Relaxed surfaces of Fe2S3O12 (R-3)

Miller indices refer to the conventional cell with roughly a = 8.2 Å, c = 22.2 Å. A slab's termination, or an adsorbate's site, needn't be the most stable one. Unless it was free, the lattice is the bulk crystal's, which may come from another functional.

A (01-12) slab (8 Fe, 48 O and 12 S atoms), relaxed in r2SCAN+U:
68
Lattice="8.2476 0 0 0 8.8569 0 0 0 26.2608" pbc="T T F"
O 3.064 2.343 6.919
O 0.356 6.563 7.299
O 2.682 6.635 8.019
S 2.853 1.894 8.245
S 1.27 6.255 8.338
O 3.111 0.427 8.408
O 1.426 2.036 8.703
O 1.315 4.778 8.656
O 6.965 1.866 9.044
O 6.829 4.585 8.956
Fe 3.96 7.701 9.041
O 5.734 8.655 9.077
O 3.726 2.622 9.223
Fe 0.112 3.339 9.155
O 4.886 5.935 9.169
O 0.97 6.973 9.623
S 6.471 0.778 9.908
S 5.93 5.237 9.93
O 7.613 0.127 10.566
O 5.342 4.239 10.841
O 6.665 6.203 10.762
O 3.528 7.756 10.911
O 5.585 1.325 10.962
Fe 4.116 2.691 11.13
O 0.258 3.442 11.071
Fe 0.026 7.237 11.282
O 2.839 1.166 11.468
O 2.59 3.973 11.487
S 1.219 4.143 11.985
O 0.904 5.572 12.038
S 2.904 8.632 11.95
O 1.535 8.182 12.219
O 7.181 7.67 12.949
O 4.512 2.705 13.117
O 3.735 8.505 13.144
O 1.066 3.541 13.312
O 6.713 3.029 14.042
O 7.343 5.638 14.223
S 5.343 2.578 14.311
S 7.029 7.068 14.276
O 5.408 1.187 14.793
O 5.657 7.237 14.774
Fe 8.222 3.973 14.979
Fe 4.131 8.519 15.131
O 7.99 7.768 15.189
O 2.662 1.029 15.299
O 4.72 3.455 15.35
O 2.906 6.971 15.419
O 1.582 5.008 15.499
O 0.634 2.226 15.695
S 2.317 5.974 16.331
S 1.776 1.575 16.353
O 7.278 4.237 16.637
O 4.522 8.588 17.037
O 3.361 5.275 17.092
Fe 8.135 7.871 17.105
O 1.283 0.487 17.217
O 2.514 2.555 17.184
Fe 4.288 3.509 17.22
O 1.419 6.626 17.305
O 6.822 0.318 17.558
O 6.932 6.432 17.604
O 5.136 1.927 17.852
S 6.977 4.955 17.922
S 5.394 0.46 18.016
O 5.566 4.575 18.242
O 7.892 4.647 18.962
O 5.184 0.01 19.342

A (01-12) slab (8 Fe, 48 O and 12 S atoms, net moment 2 μB), relaxed in r2SCAN+U with the first 27 atoms held:
68
Lattice="8.2476 0 0 0 8.8569 0 0 0 26.0516" pbc="T T F"
O 7.67 0.274 10.802
O 0.246 3.544 10.905
O 6.593 6.328 10.864
O 5.412 4.27 11.038
O 5.643 1.464 11.193
Fe 4.124 2.767 11.321
O 2.574 4.026 11.421
Fe 0 7.307 11.392
O 2.85 1.235 11.553
S 1.176 4.182 11.859
S 2.915 8.648 11.861
O 0.897 5.623 11.969
O 1.568 8.207 12.25
O 3.862 8.384 12.959
O 7.256 7.67 13.093
O 0.991 3.54 13.168
O 4.386 2.826 13.302
O 6.679 3.003 14.011
O 7.35 5.587 14.292
S 5.332 2.562 14.399
S 7.072 7.029 14.402
O 5.397 1.118 14.708
O 5.674 7.185 14.84
Fe 0 3.903 14.869
Fe 4.124 8.443 14.94
O 2.604 0.889 15.067
O 2.836 6.94 15.223
O 3.238 2.647 7.005
O 4.77 8.278 7.047
O 0.265 6.779 7.259
O 2.569 6.77 8.035
O 3.169 0.579 8.284
S 2.959 2.076 8.273
S 1.142 6.406 8.312
O 1.184 4.904 8.512
O 1.508 2.194 8.67
Fe 4.019 7.729 8.893
Fe 0.067 3.425 9.019
O 6.766 4.687 9.059
O 6.973 1.932 9.195
O 3.806 2.659 9.353
O 4.768 5.924 9.356
O 5.768 8.729 9.355
O 0.794 7.039 9.615
S 6.507 0.886 10.132
S 5.887 5.297 10.081
O 3.375 7.865 10.702
O 8.02 7.701 15.315
O 1.617 4.918 15.421
O 0.626 2.129 15.535
O 4.871 3.377 15.534
S 1.784 1.474 16.162
S 2.353 5.93 16.2
O 7.401 4.176 16.647
O 2.553 2.464 16.95
O 3.453 5.274 16.925
O 4.444 8.573 16.907
O 1.311 0.429 17.092
O 1.482 6.564 17.216
Fe 8.161 7.822 17.21
Fe 4.278 3.423 17.324
O 6.771 0.217 17.574
O 7.023 6.334 17.716
S 7.058 4.835 17.938
S 5.287 0.297 18.027
O 5.049 1.818 18.017
O 5.628 4.475 18.231
O 7.932 4.478 19.002
